Relaxed surfaces of KTcAs (P4/nmm)

Miller indices refer to the conventional cell with roughly a = 4.2 Å, c = 7.8 Å. A slab's termination, or an adsorbate's site, needn't be the most stable one. Unless it was free, the lattice is the bulk crystal's, which may come from another functional.

A (001) slab (4 As, 4 K and 4 Tc atoms), relaxed in r2SCAN+rVV10 with the first 4 atoms held:
12
Lattice="4.0264 0 0 0 4.0264 0 0 0 30.1075" pbc="T T F"
As 3.02 3.02 12.256
K 1.007 1.007 13.736
K 3.02 3.02 16.372
As 1.007 1.007 17.852
K 3.02 3.02 7.685
As 1.007 1.007 9.278
Tc 3.02 1.007 10.758
Tc 1.007 3.02 10.758
Tc 3.02 1.007 19.349
Tc 1.007 3.02 19.349
As 3.02 3.02 20.829
K 1.007 1.007 22.423
